Relaxed structures from a DFT study of these cases:
- a 2-atom Cu cluster on α-cristobalite SiO2(101) with 2.4 OSiMe3 and 2.4 OH per nm²
- a single Cu adatom on α-cristobalite SiO2(101) with 2.4 OSiMe3 and 2.4 OH per nm²
- a 3-atom Cu cluster on α-cristobalite SiO2(101) with 2.4 OSiMe3 and 2.4 OH per nm²
- a 4-atom Cu cluster on α-cristobalite SiO2(101) with 2.4 OSiMe3 and 2.4 OH per nm²
- a 5-atom Cu cluster on α-cristobalite SiO2(101) with 2.4 OSiMe3 and 2.4 OH per nm²
- a 6-atom Cu cluster on α-cristobalite SiO2(101) with 2.4 OSiMe3 and 2.4 OH per nm²

They can include metastable forms and reference structures, such as a clean host or a free molecule. Learned potentials proposed many of the starting structures, and made any amorphous part.

A clean slab (C12H48O64Si36), relaxed in r2SCAN+rVV10 with the first 40 atoms held:
160
Lattice="12.8567 0 0 -2.0524 12.6918 0 0 0 30.6" pbc="T T F"
H 7.08 2.814 2
H 3.353 5.987 2
H -0.375 9.16 2
H 8.755 12.333 2
H 1.73 0.184 2.474
H 10.859 3.357 2.474
H 7.132 6.53 2.474
H 3.405 9.703 2.474
O 5.86 1.102 3.332
O 2.133 4.275 3.332
O 11.262 7.448 3.332
O 7.535 10.621 3.332
Si 6.589 2.542 3.355
Si 2.862 5.715 3.355
Si -0.866 8.888 3.355
Si 8.264 12.061 3.355
Si 2.254 0.295 3.843
O 9.267 0.518 3.773
Si 11.383 3.467 3.843
O 5.539 3.691 3.773
Si 7.656 6.64 3.843
O 1.812 6.864 3.773
Si 3.929 9.813 3.843
O 10.941 10.037 3.773
O 0 2.816 3.898
O 9.129 5.989 3.898
O 5.402 9.162 3.898
O 1.675 12.335 3.898
Si 5.232 0.017 4.345
O 2.383 1.84 4.29
Si 1.505 3.19 4.345
O 11.512 5.013 4.29
Si 10.634 6.363 4.345
O 7.785 8.186 4.29
Si 6.907 9.536 4.345
O 4.058 11.358 4.29
O 7.806 2.577 4.414
O 4.078 5.75 4.414
O 0.351 8.923 4.414
O 9.481 12.096 4.414
Si 9.103 1.723 4.835
Si 5.377 4.892 4.847
Si 1.649 8.069 4.839
O 10.41 2.671 4.866
O 6.682 5.845 4.866
O 2.957 9.016 4.865
Si 10.778 11.235 4.854
O -0.774 12.19 4.865
O 5.281 0.634 5.836
O 10.676 7 5.828
O 6.936 10.149 5.847
O 1.52 3.801 5.851
O 8.88 1.123 6.31
O 5.181 4.295 6.334
O 1.43 7.486 6.324
O 10.587 10.64 6.344
O 9.61 5.066 7.216
O 2.12 11.405 7.235
Si 4.839 0.184 7.321
O 0.486 1.886 7.3
Si 10.25 6.55 7.316
O 5.878 8.223 7.26
Si 6.51 9.708 7.342
Si 1.122 3.37 7.359
O 11.094 0.575 7.653
O 7.375 3.767 7.732
O 3.634 6.936 7.67
Si 9.597 1.161 7.751
Si 5.863 4.322 7.799
Si 2.137 7.526 7.772
O -0.11 10.096 7.788
Si -1.62 10.668 7.828
O 3.732 1.214 7.883
O 9.138 7.564 7.898
O 5.4 10.72 7.942
O 0.022 4.377 7.99
O 6.11 0.229 8.312
Si 12.549 0.881 8.293
O 9.685 2.671 8.332
O 2.415 3.428 8.324
Si 8.874 4.066 8.258
O 11.534 6.597 8.287
Si 5.104 7.225 8.274
O 7.773 9.755 8.342
Si 1.39 10.423 8.302
O 5.911 5.832 8.39
O 2.209 9.029 8.374
O -1.553 12.181 8.405
O 8.725 0.241 8.737
Si 3.639 2.509 8.847
O 5 3.38 8.78
O 1.281 6.593 8.759
O 10.347 9.746 8.808
Si 5.316 12.061 8.849
Si -0.084 5.736 8.866
Si 9.002 8.851 8.876
O 12.447 1.485 9.795
O 8.914 4.676 9.76
O 5.047 7.832 9.778
O 1.43 11.062 9.793
H 12.066 2.361 9.909
H 8.465 5.511 9.924
H 4.665 8.707 9.904
H 1.08 11.949 9.921
O 3.393 1.993 10.349
O -0.306 5.411 10.425
O 8.734 8.334 10.366
H 0.022 8.498 10.434
O 5.141 11.689 10.402
H 7.664 2.133 10.637
H 11.188 8.216 10.847
H 5.977 1.728 10.958
H 3.878 4.961 11.164
C -0.649 8.147 11.223
H 9.893 0.34 11.282
H 6.403 9.872 11.333
C 6.987 1.682 11.368
H 0.935 3.625 11.399
H 6.873 6.046 11.409
H 2.268 6.819 11.525
H 5.252 3.987 11.685
Si -0.164 6.429 11.745
Si 5.452 12.625 11.753
Si 3.186 2.671 11.859
C 4.21 4.229 11.904
Si 8.1 8.133 11.884
H 0.844 1.987 12.046
C 1.37 2.94 12.128
H 8.475 5.637 12.061
C 7.646 6.343 12.125
H -0.549 8.849 12.055
C 6.553 9.139 12.124
C 7.277 12.64 12.132
H 5.674 8.495 12.151
H 7.021 2.309 12.264
C 1.598 6.519 12.334
H 7.678 11.656 12.377
H 1.961 5.578 12.745
H 10.56 5.651 12.734
H 3.406 11.771 12.824
H 4.175 4.713 12.883
H 9.675 9.723 12.929
H 3.328 0.471 12.976
H 9.523 0.608 12.983
H 4.859 1.339 13.129
C 3.777 1.455 13.132
H 1.186 3.344 13.127
C 11.602 5.685 13.055
H 7.202 6.234 13.119
H 1.672 7.277 13.119
H 10.261 8.072 13.135
C 9.367 8.693 13.127
H 6.611 9.675 13.073
C 4.45 11.868 13.125
H 11.918 4.658 13.255
H 4.816 10.87 13.368
H 11.652 6.241 13.993
H 4.485 12.471 14.035
H 3.48 1.795 14.128
H 8.929 8.664 14.129

A slab (C12CuH48O64Si36, net moment 1 μB), relaxed in r2SCAN+rVV10 with the first 40 atoms held:
161
Lattice="12.8567 0 0 -2.0524 12.6918 0 0 0 30.6" pbc="T T F"
H 7.08 2.814 2
H 3.353 5.987 2
H -0.375 9.16 2
H 8.755 12.333 2
H 1.73 0.184 2.474
H 10.859 3.357 2.474
H 7.132 6.53 2.474
H 3.405 9.703 2.474
O 5.86 1.102 3.332
O 2.133 4.275 3.332
O 11.262 7.448 3.332
O 7.535 10.621 3.332
Si 6.589 2.542 3.355
Si 2.862 5.715 3.355
Si -0.866 8.888 3.355
Si 8.264 12.061 3.355
Si 2.254 0.294 3.843
O 9.266 0.518 3.774
Si 11.383 3.467 3.843
O 5.539 3.691 3.774
Si 7.656 6.64 3.843
O 1.812 6.864 3.774
Si 3.929 9.813 3.843
O 10.942 10.037 3.774
O 0 2.816 3.898
O 9.129 5.989 3.898
O 5.402 9.162 3.898
O 1.675 12.335 3.898
Si 5.232 0.017 4.345
O 2.383 1.84 4.29
Si 1.505 3.19 4.345
O 11.512 5.013 4.29
Si 10.634 6.363 4.345
O 7.785 8.186 4.29
Si 6.907 9.536 4.345
O 4.058 11.358 4.29
O 7.806 2.577 4.414
O 4.078 5.75 4.414
O 0.351 8.923 4.414
O 9.48 12.096 4.414
Si 9.103 1.724 4.832
Si 5.377 4.891 4.849
Si 1.649 8.066 4.838
O 10.411 2.671 4.867
O 6.681 5.845 4.866
O 2.953 9.02 4.868
Si 10.778 11.236 4.854
O -0.772 12.189 4.867
O 5.292 0.648 5.83
O 1.534 3.808 5.845
O 10.683 7.004 5.827
O 6.909 10.14 5.855
O 8.872 1.125 6.305
O 5.182 4.286 6.332
O 1.44 7.454 6.313
O 10.585 10.65 6.349
O 9.521 5.131 7.211
O 2.054 11.492 7.244
Si 4.811 0.259 7.315
O 0.437 1.937 7.297
Si 1.089 3.415 7.348
Si 10.201 6.596 7.312
O 5.784 8.297 7.333
Si 6.459 9.763 7.366
O 11.069 0.578 7.666
Si 9.586 1.205 7.745
O 3.709 1.319 7.822
O 7.347 3.743 7.779
Si 5.851 4.35 7.804
O 3.604 6.91 7.757
Si 2.117 7.523 7.774
O 9.109 7.658 7.839
O -0.142 10.125 7.839
Si -1.653 10.709 7.844
O -0.011 4.458 7.911
O 5.385 10.832 7.936
O 6.047 0.292 8.346
Si 12.521 0.92 8.293
O 9.718 2.729 8.273
Si 8.853 4.094 8.26
O 5.952 5.875 8.335
O 11.457 6.624 8.324
Si 5.08 7.24 8.34
O 2.213 9.064 8.277
Si 1.378 10.437 8.255
O 2.35 3.479 8.355
O 7.726 9.811 8.364
O -1.559 12.228 8.394
O 8.677 0.353 8.754
Si 3.599 2.572 8.842
O 4.943 3.469 8.806
O 1.203 6.673 8.781
O 10.302 9.81 8.831
Si -0.136 5.768 8.856
Si 8.962 8.9 8.871
Si 5.284 12.151 8.869
O 12.419 1.519 9.794
O 8.925 4.678 9.77
O 1.495 11.015 9.804
H 12.055 2.401 9.918
O 5.072 7.749 9.87
H 8.378 5.435 10
H 1.218 11.921 9.996
H 4.43 8.408 10.205
O 3.365 1.983 10.32
O 8.715 8.337 10.347
O -0.329 5.342 10.393
O 5.123 11.825 10.436
H 0.007 8.403 10.626
H 7.689 2.311 10.654
H 11.131 8.136 10.865
H 6.022 1.844 10.986
Cu 2.78 9.974 11.044
H 9.948 0.614 11.117
H 6.684 6.123 11.173
H 6.343 9.864 11.159
H 3.736 4.923 11.266
C -0.746 8.025 11.326
C 7.038 1.826 11.385
H 0.855 3.489 11.46
Si 7.612 0.087 11.745
H 5.143 3.996 11.785
Si -0.318 6.272 11.786
H 2.115 6.706 11.842
Si 7.997 8.124 11.829
Si 3.131 2.583 11.862
C 9.463 0.119 11.96
H 0.807 1.812 12.004
C 4.085 4.178 11.986
H 8.176 5.617 12.019
C 7.386 6.368 11.975
C 1.307 2.772 12.146
C 6.578 9.298 12.06
H 7.849 11.817 12.06
H -0.709 8.671 12.207
H 7.058 2.441 12.29
H 5.667 8.769 12.349
H 10.337 5.376 12.46
C 1.375 6.322 12.549
H 3.406 0.317 12.822
H 9.714 0.685 12.862
H 1.714 5.355 12.916
C 11.33 5.418 12.912
H 6.821 6.285 12.908
H 6.817 10.007 12.852
H 4.002 4.623 12.98
H 9.673 9.488 13.025
H 3.653 11.879 13.042
C 3.779 1.318 13.058
H 4.866 1.279 13.066
H 11.66 4.388 13.071
H 1.113 3.107 13.169
H 10.079 7.777 13.172
C 9.255 8.486 13.152
C 4.711 12.066 13.239
H 1.358 7.016 13.395
H 5.152 11.115 13.537
H 11.248 5.897 13.889
H 6.833 0.061 14.086
H 3.446 1.555 14.072
H 8.76 8.456 14.127

A slab (C12CuH48O64Si36, net moment 1 μB), relaxed in r2SCAN+rVV10 with the first 40 atoms held:
161
Lattice="12.8567 0 0 -2.0524 12.6918 0 0 0 30.6" pbc="T T F"
H 7.08 2.814 2
H 3.353 5.987 2
H -0.375 9.16 2
H 8.755 12.333 2
H 1.73 0.184 2.474
H 10.859 3.357 2.474
H 7.132 6.53 2.474
H 3.405 9.703 2.474
O 5.86 1.102 3.332
O 2.133 4.275 3.332
O 11.262 7.448 3.332
O 7.535 10.621 3.332
Si 6.589 2.542 3.355
Si 2.862 5.715 3.355
Si -0.866 8.888 3.355
Si 8.264 12.061 3.355
Si 2.254 0.294 3.843
O 9.266 0.518 3.774
Si 11.383 3.467 3.843
O 5.539 3.691 3.774
Si 7.656 6.64 3.843
O 1.812 6.864 3.774
Si 3.929 9.813 3.843
O 10.942 10.037 3.774
O 0 2.816 3.898
O 9.129 5.989 3.898
O 5.402 9.162 3.898
O 1.675 12.335 3.898
Si 5.232 0.017 4.345
O 2.383 1.84 4.29
Si 1.505 3.19 4.345
O 11.512 5.013 4.29
Si 10.634 6.363 4.345
O 7.785 8.186 4.29
Si 6.907 9.536 4.345
O 4.058 11.358 4.29
O 7.806 2.577 4.414
O 4.078 5.75 4.414
O 0.351 8.923 4.414
O 9.48 12.096 4.414
Si 9.105 1.723 4.836
Si 5.377 4.892 4.847
Si 1.649 8.068 4.838
Si 10.778 11.232 4.849
O 10.412 2.672 4.867
O 6.682 5.845 4.866
O 2.956 9.017 4.866
O -0.779 12.195 4.869
O 5.263 0.628 5.841
O 1.51 3.812 5.847
O 10.678 7.005 5.826
O 6.944 10.164 5.839
O 8.9 1.125 6.317
O 5.184 4.297 6.334
O 1.432 7.471 6.316
O 10.596 10.603 6.326
Si 4.816 0.227 7.343
O 9.617 5.101 7.253
Si 10.249 6.588 7.324
O 5.857 8.264 7.253
Si 6.498 9.744 7.334
O 2.078 11.457 7.295
O 0.468 1.96 7.357
Si 1.125 3.44 7.372
O 11.096 0.595 7.708
O 7.386 3.779 7.72
O 3.644 6.915 7.652
Si 9.592 1.186 7.769
Si 5.879 4.35 7.794
Si 2.161 7.542 7.753
O -0.103 10.054 7.811
Si -1.604 10.641 7.804
O 3.739 1.298 7.882
O 9.135 7.614 7.88
O 5.393 10.774 7.907
O 0.03 4.451 7.998
O 6.102 0.276 8.318
Si 12.579 0.868 8.265
O 9.697 2.698 8.334
O 2.424 3.502 8.323
Si 8.874 4.088 8.275
O 11.533 6.661 8.296
Si 5.107 7.242 8.259
O 2.278 9.058 8.301
O 7.755 9.792 8.342
Si 1.392 10.417 8.333
O -1.503 12.185 8.298
O 5.952 5.869 8.357
O 8.714 0.277 8.755
O 5.013 3.443 8.801
O 1.287 6.661 8.773
O 10.328 9.791 8.812
Si 5.302 12.092 8.844
Si 3.645 2.58 8.861
Si -0.081 5.809 8.88
Si 8.986 8.888 8.873
O 8.885 4.67 9.787
O 5.03 7.833 9.767
O 1.436 10.981 9.845
O 12.562 1.328 9.853
H 4.634 8.7 9.902
H 8.413 5.486 9.974
H 12.248 2.204 10.109
H 0.692 11.473 10.231
O 3.381 2.107 10.369
O -0.296 5.494 10.443
O 8.716 8.361 10.357
H 0.014 8.593 10.385
O 5.129 11.683 10.387
H 7.677 2.122 10.693
H 11.195 8.282 10.833
H 5.975 1.727 10.95
Cu 0.658 -0.001 11.142
H 3.984 5.051 11.201
C -0.635 8.244 11.192
H 9.859 0.242 11.326
C 6.971 1.663 11.391
H 0.967 3.728 11.419
H 2.315 6.935 11.388
H 6.367 9.862 11.382
H 7.008 6.036 11.583
H 5.331 4.033 11.71
Si -0.104 6.549 11.736
Si 5.404 12.594 11.763
Si 3.231 2.773 11.886
C 4.296 4.303 11.934
Si 8.147 8.2 11.907
H -0.538 8.968 12.006
H 8.684 5.739 12.092
H 5.697 8.399 12.099
C 6.535 9.097 12.14
H 0.895 2.146 12.235
C 1.426 3.108 12.19
C 7.822 6.393 12.224
C 1.684 6.671 12.24
C 7.223 12.588 12.184
H 6.982 2.271 12.3
H 7.605 11.611 12.477
H 2.074 5.757 12.682
H 9.729 9.896 12.773
H 3.312 11.776 12.759
H 4.277 4.777 12.918
H 10.674 5.794 12.852
H 3.278 0.575 12.983
H 9.466 0.589 13.009
H 1.784 7.47 12.98
H 4.854 1.365 13.144
C 11.73 5.841 13.118
H 10.306 8.275 13.149
C 9.413 8.894 13.079
H 6.525 9.584 13.117
C 4.353 11.817 13.084
C 3.779 1.532 13.151
H 1.279 3.599 13.155
H 12.058 4.825 13.35
H 7.475 6.273 13.255
H 4.678 10.795 13.279
H -1.033 6.438 14.028
H 4.395 12.372 14.024
H 8.98 8.971 14.08
H 3.5 1.879 14.15

A slab (C12CuH48O64Si36, net moment 1 μB), relaxed in r2SCAN+rVV10 with the first 40 atoms held:
161
Lattice="12.8567 0 0 -2.0524 12.6918 0 0 0 30.6" pbc="T T F"
H 7.08 2.814 2
H 3.353 5.987 2
H -0.375 9.16 2
H 8.755 12.333 2
H 1.73 0.184 2.474
H 10.859 3.357 2.474
H 7.132 6.53 2.474
H 3.405 9.703 2.474
O 5.86 1.102 3.332
O 2.133 4.275 3.332
O 11.262 7.448 3.332
O 7.535 10.621 3.332
Si 6.589 2.542 3.355
Si 2.862 5.715 3.355
Si -0.866 8.888 3.355
Si 8.264 12.061 3.355
Si 2.254 0.294 3.843
O 9.266 0.518 3.774
Si 11.383 3.467 3.843
O 5.539 3.691 3.774
Si 7.656 6.64 3.843
O 1.812 6.864 3.774
Si 3.929 9.813 3.843
O 10.942 10.037 3.774
O 0 2.816 3.898
O 9.129 5.989 3.898
O 5.402 9.162 3.898
O 1.675 12.335 3.898
Si 5.232 0.017 4.345
O 2.383 1.84 4.29
Si 1.505 3.19 4.345
O 11.512 5.013 4.29
Si 10.634 6.363 4.345
O 7.785 8.186 4.29
Si 6.907 9.536 4.345
O 4.058 11.358 4.29
O 7.806 2.577 4.414
O 4.078 5.75 4.414
O 0.351 8.923 4.414
O 9.48 12.096 4.414
Si 9.105 1.723 4.836
Si 5.377 4.892 4.848
Si 1.649 8.068 4.838
Si 10.778 11.232 4.849
O 10.412 2.672 4.867
O 6.682 5.845 4.866
O 2.956 9.017 4.866
O -0.779 12.195 4.869
O 5.261 0.628 5.841
O 1.512 3.812 5.847
O 10.676 7.006 5.826
O 6.943 10.165 5.839
O 8.899 1.125 6.316
O 5.186 4.297 6.335
O 1.434 7.471 6.317
O 10.596 10.602 6.326
O 9.618 5.099 7.249
Si 4.818 0.227 7.344
Si 10.249 6.586 7.323
O 5.855 8.264 7.253
Si 6.497 9.744 7.335
O 2.081 11.458 7.3
O 0.473 1.957 7.355
Si 1.128 3.439 7.371
O 11.099 0.596 7.701
O 7.387 3.779 7.724
O 3.644 6.913 7.656
Si 9.595 1.186 7.766
Si 5.88 4.351 7.795
Si 2.161 7.541 7.755
O -0.102 10.054 7.809
Si -1.604 10.639 7.803
O 3.741 1.298 7.885
O 9.134 7.609 7.883
O 5.394 10.773 7.913
O 0.03 4.449 7.993
O 6.107 0.279 8.315
Si 12.58 0.867 8.262
O 9.699 2.697 8.332
O 2.425 3.503 8.322
Si 8.877 4.088 8.274
O 11.534 6.659 8.294
Si 5.107 7.242 8.261
O 2.277 9.057 8.303
O 7.756 9.789 8.341
Si 1.392 10.416 8.336
O -1.504 12.182 8.3
O 5.954 5.87 8.357
O 8.719 0.275 8.753
O 5.013 3.445 8.803
O 1.286 6.659 8.773
O 10.33 9.787 8.81
Si 5.304 12.095 8.845
Si 3.646 2.581 8.862
Si -0.081 5.806 8.878
Si 8.986 8.886 8.873
O 12.559 1.327 9.85
O 8.895 4.671 9.785
O 5.035 7.833 9.769
O 1.432 10.976 9.849
H 4.631 8.697 9.905
H 8.419 5.485 9.975
H 12.249 2.204 10.105
H 0.687 11.468 10.235
O 3.38 2.109 10.37
O -0.299 5.483 10.439
O 8.716 8.363 10.359
H -0.008 8.58 10.397
O 5.129 11.695 10.39
H 7.663 2.135 10.674
H 11.172 8.267 10.841
H 5.966 1.738 10.953
Cu -1.395 12.685 11.137
H 3.965 5.053 11.198
C -0.658 8.227 11.201
H 9.857 0.294 11.315
C 6.967 1.679 11.383
H 0.954 3.717 11.422
H 2.291 6.93 11.423
H 6.37 9.875 11.352
H 6.956 6.053 11.501
H 5.315 4.047 11.72
Si -0.128 6.53 11.74
Si 5.409 12.613 11.76
Si 3.223 2.773 11.887
C 4.277 4.31 11.936
Si 8.122 8.19 11.898
H -0.563 8.948 12.018
H 8.6 5.716 12.092
H 5.68 8.448 12.12
C 6.533 9.128 12.128
H 0.891 2.128 12.224
C 1.415 3.093 12.189
C 7.746 6.388 12.183
C 7.23 12.618 12.17
H 6.987 2.293 12.288
C 1.653 6.655 12.266
H 7.625 11.639 12.441
H 2.042 5.738 12.703
H 10.64 5.741 12.808
H 9.716 9.841 12.825
H 3.326 11.789 12.77
H 4.249 4.788 12.918
H 3.288 0.574 12.982
H 9.471 0.604 13.007
H 1.743 7.448 13.015
H 4.856 1.379 13.148
C 11.689 5.802 13.099
C 9.389 8.833 13.098
H 6.548 9.642 13.091
C 4.368 11.84 13.091
C 3.779 1.536 13.152
H 1.263 3.575 13.158
H 7.346 6.271 13.195
H 10.275 8.203 13.155
H 12.027 4.79 13.331
H 4.7 10.822 13.297
H 11.752 6.395 14.015
H 4.407 12.405 14.025
H 8.949 8.883 14.098
H 3.494 1.878 14.151

A slab (C12CuH48O64Si36, net moment 1 μB), relaxed in r2SCAN+rVV10 with the first 40 atoms held:
161
Lattice="12.8567 0 0 -2.0524 12.6918 0 0 0 30.6" pbc="T T F"
H 7.08 2.814 2
H 3.353 5.987 2
H -0.375 9.16 2
H 8.755 12.333 2
H 1.73 0.184 2.474
H 10.859 3.357 2.474
H 7.132 6.53 2.474
H 3.405 9.703 2.474
O 5.86 1.102 3.332
O 2.133 4.275 3.332
O 11.262 7.448 3.332
O 7.535 10.621 3.332
Si 6.589 2.542 3.355
Si 2.862 5.715 3.355
Si -0.866 8.888 3.355
Si 8.264 12.061 3.355
Si 2.254 0.294 3.843
O 9.266 0.518 3.774
Si 11.383 3.467 3.843
O 5.539 3.691 3.774
Si 7.656 6.64 3.843
O 1.812 6.864 3.774
Si 3.929 9.813 3.843
O 10.942 10.037 3.774
O 0 2.816 3.898
O 9.129 5.989 3.898
O 5.402 9.162 3.898
O 1.675 12.335 3.898
Si 5.232 0.017 4.345
O 2.383 1.84 4.29
Si 1.505 3.19 4.345
O 11.512 5.013 4.29
Si 10.634 6.363 4.345
O 7.785 8.186 4.29
Si 6.907 9.536 4.345
O 4.058 11.358 4.29
O 7.806 2.577 4.414
O 4.078 5.75 4.414
O 0.351 8.923 4.414
O 9.48 12.096 4.414
Si 9.105 1.718 4.836
Si 5.376 4.893 4.847
Si 1.648 8.07 4.837
O 10.405 2.677 4.868
O 6.683 5.844 4.867
O 2.958 9.015 4.865
Si 10.778 11.234 4.853
O -0.775 12.191 4.865
O 5.286 0.643 5.834
O 10.681 7.011 5.823
O 6.955 10.155 5.841
O 1.493 3.794 5.856
O 8.901 1.085 6.301
O 5.179 4.304 6.337
O 1.42 7.492 6.32
O 10.585 10.627 6.337
O 9.546 5.154 7.247
O 2.056 11.462 7.221
Si 4.803 0.227 7.317
Si 10.227 6.623 7.318
O 5.852 8.272 7.272
Si 6.495 9.754 7.335
O 0.396 1.956 7.364
Si 1.072 3.419 7.378
O 3.618 6.949 7.663
O 11.073 0.547 7.758
Si 9.587 1.157 7.757
O 3.711 1.289 7.846
O 7.342 3.792 7.784
Si 5.829 4.362 7.815
Si 2.131 7.565 7.763
O -0.123 10.072 7.799
Si -1.615 10.694 7.817
O 9.126 7.668 7.855
O 5.383 10.796 7.87
O 0.004 4.476 7.984
O 9.693 2.705 8.231
Si 8.86 4.075 8.222
O 6.05 0.253 8.342
O 2.372 3.476 8.338
O 11.488 6.661 8.316
Si 5.08 7.264 8.274
O 2.238 9.08 8.331
Si 1.374 10.448 8.289
O -1.49 12.219 8.332
Si 12.544 0.888 8.359
O 5.903 5.877 8.383
O 7.732 9.815 8.369
O 8.656 0.32 8.763
Si 3.599 2.555 8.846
O 4.955 3.441 8.801
O 1.253 6.68 8.772
O 10.317 9.834 8.825
Si 5.276 12.089 8.84
Si -0.108 5.817 8.882
Si 8.983 8.924 8.873
O 8.969 4.593 9.787
O 5 7.862 9.778
O 1.422 11.078 9.784
O 12.523 1.378 9.892
H 4.628 8.74 9.909
H 1.026 11.943 9.928
H 8.537 5.409 10.067
H 11.899 2.055 10.231
O 3.364 2.014 10.339
O 8.733 8.36 10.35
H 0.114 8.648 10.386
O 5.119 11.623 10.369
O -0.322 5.542 10.455
H 7.67 2.034 10.795
H 11.296 8.364 10.851
H 5.95 1.65 10.977
Cu 10.298 3.608 11.013
C -0.53 8.305 11.199
H 4.025 4.92 11.265
H 2.401 6.844 11.273
H 9.826 0.104 11.43
H 0.966 3.716 11.378
C 6.929 1.565 11.452
H 6.341 9.762 11.454
H 7.211 5.935 11.619
Si -0.024 6.595 11.728
H 5.323 3.854 11.802
Si 5.354 12.486 11.784
Si 3.171 2.656 11.868
Si 8.204 8.182 11.909
C 4.288 4.147 11.99
H -0.409 9.019 12.017
H 0.793 2.126 12.106
C 1.379 3.046 12.134
H 8.92 5.763 12.108
H 5.743 8.227 12.074
C 8.01 6.356 12.241
C 1.786 6.641 12.153
C 6.538 8.965 12.171
C 7.152 12.465 12.267
H 6.916 2.145 12.379
H 2.134 5.715 12.606
H 7.507 11.489 12.596
H 3.232 11.61 12.674
H 9.658 9.989 12.757
H 3.166 0.406 12.881
H 1.962 7.45 12.869
H 4.24 4.598 12.985
H 10.79 6.018 13.038
C 4.26 11.656 13.038
H 9.371 0.483 13.082
H 4.736 1.177 13.121
C 3.663 1.355 13.099
H 1.231 3.507 13.115
H 10.386 8.42 13.095
C 9.442 8.961 13.059
C 11.869 5.963 13.187
H 6.49 9.393 13.175
H 4.594 10.632 13.214
H 7.691 6.209 13.277
H -0.74 4.917 13.381
H 4.257 12.179 13.997
H 3.354 1.661 14.102
H -0.745 6.541 14.084
H 9.033 8.992 14.072

A slab (C12CuH48O64Si36, net moment 1 μB), relaxed in r2SCAN+rVV10 with the first 40 atoms held:
161
Lattice="12.8567 0 0 -2.0524 12.6918 0 0 0 30.6" pbc="T T F"
H 7.08 2.814 2
H 3.353 5.987 2
H -0.375 9.16 2
H 8.755 12.333 2
H 1.73 0.184 2.474
H 10.859 3.357 2.474
H 7.132 6.53 2.474
H 3.405 9.703 2.474
O 5.86 1.102 3.332
O 2.133 4.275 3.332
O 11.262 7.448 3.332
O 7.535 10.621 3.332
Si 6.589 2.542 3.355
Si 2.862 5.715 3.355
Si -0.866 8.888 3.355
Si 8.264 12.061 3.355
Si 2.254 0.294 3.843
O 9.266 0.518 3.774
Si 11.383 3.467 3.843
O 5.539 3.691 3.774
Si 7.656 6.64 3.843
O 1.812 6.864 3.774
Si 3.929 9.813 3.843
O 10.942 10.037 3.774
O 0 2.816 3.898
O 9.129 5.989 3.898
O 5.402 9.162 3.898
O 1.675 12.335 3.898
Si 5.232 0.017 4.345
O 2.383 1.84 4.29
Si 1.505 3.19 4.345
O 11.512 5.013 4.29
Si 10.634 6.363 4.345
O 7.785 8.186 4.29
Si 6.907 9.536 4.345
O 4.058 11.358 4.29
O 7.806 2.577 4.414
O 4.078 5.75 4.414
O 0.351 8.923 4.414
O 9.48 12.096 4.414
Si 9.103 1.724 4.832
Si 5.377 4.891 4.848
Si 1.649 8.066 4.837
O 10.411 2.671 4.866
O 6.68 5.846 4.865
O 2.952 9.021 4.867
Si 10.778 11.236 4.855
O -0.772 12.189 4.865
O 5.292 0.647 5.83
O 1.533 3.806 5.846
O 10.683 7.004 5.826
O 6.908 10.137 5.856
O 8.871 1.128 6.305
O 5.18 4.287 6.331
O 1.439 7.45 6.31
O 10.589 10.652 6.351
O 9.511 5.134 7.207
O 2.034 11.496 7.234
Si 4.799 0.259 7.31
O 0.422 1.94 7.294
Si 1.08 3.415 7.348
Si 10.195 6.597 7.31
O 5.771 8.299 7.33
Si 6.451 9.761 7.365
O 11.056 0.581 7.679
Si 9.575 1.209 7.749
O 3.7 1.323 7.813
O 7.339 3.745 7.784
Si 5.843 4.353 7.804
O 3.596 6.91 7.767
Si 2.111 7.524 7.772
O 9.104 7.661 7.834
O -0.017 4.461 7.909
O -0.152 10.131 7.864
Si -1.663 10.715 7.851
O 5.377 10.834 7.93
Si 12.511 0.926 8.297
O 9.708 2.733 8.279
Si 8.845 4.099 8.26
O 5.945 5.876 8.334
O 11.446 6.622 8.326
Si 5.074 7.243 8.344
O 2.205 9.068 8.264
Si 1.373 10.441 8.255
O 6.027 0.282 8.35
O 2.338 3.474 8.36
O 7.711 9.804 8.371
O -1.572 12.235 8.4
O 8.658 0.361 8.753
Si 3.591 2.57 8.838
O 4.933 3.471 8.802
O 1.191 6.681 8.779
O 10.288 9.816 8.831
Si -0.143 5.77 8.855
Si 8.953 8.898 8.87
Si 5.272 12.149 8.865
O 12.416 1.535 9.795
O 8.92 4.691 9.766
O 1.522 11.017 9.803
H 12.052 2.418 9.913
O 5.075 7.753 9.872
H 8.394 5.466 9.984
H 1.274 11.93 10.002
H 4.431 8.415 10.216
O 3.366 1.975 10.316
O 8.715 8.323 10.344
O -0.333 5.346 10.392
O 5.111 11.82 10.433
H 7.67 2.296 10.635
H 0.005 8.408 10.615
H 11.131 8.139 10.862
Cu 2.889 9.994 10.95
H 6.005 1.839 10.99
H 9.933 0.64 11.127
H 3.729 4.923 11.248
H 6.68 6.123 11.168
H 6.354 9.864 11.157
C -0.744 8.031 11.319
C 7.025 1.822 11.379
H 0.859 3.495 11.451
Si 7.602 0.084 11.741
H 5.144 3.999 11.748
Si -0.31 6.281 11.782
H 2.118 6.734 11.817
Si 7.997 8.117 11.828
Si 3.133 2.586 11.855
C 9.452 0.119 11.958
H 0.804 1.824 12.013
C 4.089 4.179 11.965
H 8.162 5.607 12.024
C 7.378 6.365 11.975
H 7.844 11.818 12.03
C 1.311 2.783 12.143
C 6.586 9.299 12.059
H -0.705 8.68 12.198
H 7.059 2.446 12.277
H 5.672 8.777 12.348
H 10.347 5.397 12.481
C 1.389 6.338 12.53
H 3.402 0.326 12.828
H 6.83 10.01 12.85
H 9.702 0.663 12.874
H 1.741 5.372 12.886
C 11.346 5.431 12.92
H 6.805 6.288 12.904
H 4.022 4.627 12.959
H 9.667 9.484 13.028
H 3.646 11.847 13.019
C 3.779 1.326 13.057
H 4.867 1.283 13.065
H 11.671 4.398 13.075
C 9.258 8.477 13.149
H 1.122 3.13 13.163
H 10.089 7.774 13.161
C 4.697 12.057 13.231
H 1.374 7.026 13.38
H 5.154 11.118 13.54
H 11.279 5.91 13.899
H 6.791 0.058 14.077
H 3.45 1.572 14.07
H 8.767 8.435 14.125
